Relaxed structures: Fm-3m MgO(100) on P63/mmc CuAlO2(10-10)

4 cells of MgO(100) on 1 of CuAlO2(10-10), with [011] along [1-210]; the film is strained by −4.2% and −4.6% in the plane and +2.8% along its normal. The learned potential PET-MAD placed the film on the substrate, for up to three pairs of terminations. DFT then relaxed up to 6 Å on each side of the interface, with the rest of the substrate held and the rest of the film rigid, and the same atoms of each slab alone.

The strained slab of Fm-3m MgO(100) alone (36 Mg and 36 O atoms), relaxed in r2SCAN+rVV10:
72
Lattice="2.8335 0 0 0 11.297 0 0 0 30.24" pbc="T T F"
O 0.007 0.002 6.463
Mg 1.424 1.414 6.498
O 0.007 2.827 6.463
Mg 1.424 4.239 6.498
O 0.007 5.651 6.463
Mg 1.424 7.063 6.498
O 0.007 8.475 6.463
Mg 1.424 9.887 6.498
Mg 0.008 0.002 8.643
O 1.424 1.414 8.649
Mg 0.008 2.826 8.643
O 1.424 4.239 8.649
Mg 0.008 5.651 8.643
O 1.424 7.063 8.649
Mg 0.008 8.475 8.643
O 1.424 9.887 8.649
O 0.008 0.002 10.808
Mg 1.424 1.414 10.808
O 0.008 2.826 10.808
Mg 1.424 4.239 10.808
O 0.008 5.651 10.809
Mg 1.424 7.063 10.808
O 0.008 8.475 10.809
Mg 1.424 9.887 10.808
Mg 0.008 0.002 12.969
O 1.425 1.414 12.969
Mg 0.008 2.826 12.969
O 1.425 4.239 12.969
Mg 0.008 5.651 12.969
O 1.425 7.063 12.969
Mg 0.008 8.475 12.969
O 1.425 9.887 12.969
O 0.008 0.002 15.12
Mg 1.425 1.414 15.12
O 0.008 2.826 15.12
Mg 1.425 4.239 15.12
O 0.008 5.651 15.12
Mg 1.425 7.063 15.12
O 0.008 8.475 15.12
Mg 1.425 9.887 15.12
Mg 0.008 0.002 17.271
O 1.425 1.414 17.271
Mg 0.008 2.826 17.271
O 1.425 4.239 17.271
Mg 0.008 5.651 17.271
O 1.425 7.063 17.271
Mg 0.008 8.475 17.271
O 1.425 9.887 17.271
O 0.006 0.002 19.405
Mg 1.423 1.414 19.426
O 0.006 2.826 19.405
Mg 1.423 4.239 19.426
O 0.006 5.651 19.405
Mg 1.423 7.063 19.426
O 0.006 8.475 19.405
Mg 1.423 9.887 19.426
Mg 0.005 0.002 21.572
O 1.422 1.414 21.552
Mg 0.005 2.826 21.572
O 1.422 4.238 21.552
Mg 0.005 5.65 21.572
O 1.422 7.062 21.552
Mg 0.005 8.475 21.572
O 1.422 9.887 21.552
O 0.005 0.002 23.725
Mg 1.422 1.414 23.718
O 0.005 2.826 23.725
Mg 1.422 4.239 23.718
O 0.005 5.651 23.725
Mg 1.422 7.063 23.718
O 0.005 8.475 23.725
Mg 1.422 9.887 23.718
